Na4PdPtH4 (Cmmm)

This crystal was built from Cs2PdH2 (I4/mmm; itself a constructed crystal) by replacing 50% of the Pd by Pt in an ordered pattern, then replacing Cs by Na.

Method
r2SCAN: meta-GGA DFT (our DFT code), gave the structure
PBEsol: plane-wave DFT (our DFT code), relaxed for itself
PET-MAD-S 1.6: machine-learned potential, relaxed for itself

Computing times, on virtual CPUs of a shared AMD EPYC server
Method | k-points | One run
r2SCAN (our DFT code) | 7×6×7 | 52 s on 1 CPU
r2SCAN (VASP) | 7×6×7 | not given
PBEsol (our DFT code) | 7×6×7 | 36 s on 1 CPU
r2SCAN+SOC (our DFT code) | 7×6×7 | 65 s on 2 CPUs
mBEEF (VASP) | 7×6×7 | not given
HSE06 (VASP) | 6×6×6 | not given
PET-MAD-S 1.6 | n/a | under 1 s on 1 CPU
One run is the wall time to compute the 10-atom cell from scratch, at fixed geometry with those k-points, plus any analysis of its bands, orbitals and charges, which differs between methods. HSE06 (VASP) takes its exact exchange from every second k-point along each axis.

The density of states is a broadened average over interpolated bands, and can be 20% or more from the value at the Fermi level itself.

Structure
Orthorhombic, Cmmm (No. 65), with a = 5.038 Å, b = 11.134 Å, c = 5.034 Å
H 4i (0, 0.1491, 0), 4j (0, 0.3486, 1/2)
Pt 2a (0, 0, 0)
Pd 2c (0, 1/2, 1/2)
Na 4i (0, 0.3630, 0), 4j (0, 0.1381, 1/2)

Stability
At 0 K, PBEsol finds no imaginary vibration at the zone centre.

Properties
Property | r2SCAN | PBEsol | PET-MAD-S 1.6
Formation energy (eV/atom) | −0.352 | −0.273 | −0.345
Volume per atom (Å³) | 14.12 | 14.00 | 14.03
Bulk modulus (GPa) | n/a | 30 | 30
Density of states at E_F (states/eV per atom) | 0.05 | 0.07 | n/a
Shear modulus (GPa) | n/a | 16 | 17
Debye temperature from elasticity (K) | n/a | 254 | 260
Highest phonon at Γ (cm⁻¹) | n/a | 2000 | 2013

It has no band gap in r2SCAN. It has none in HSE06 either.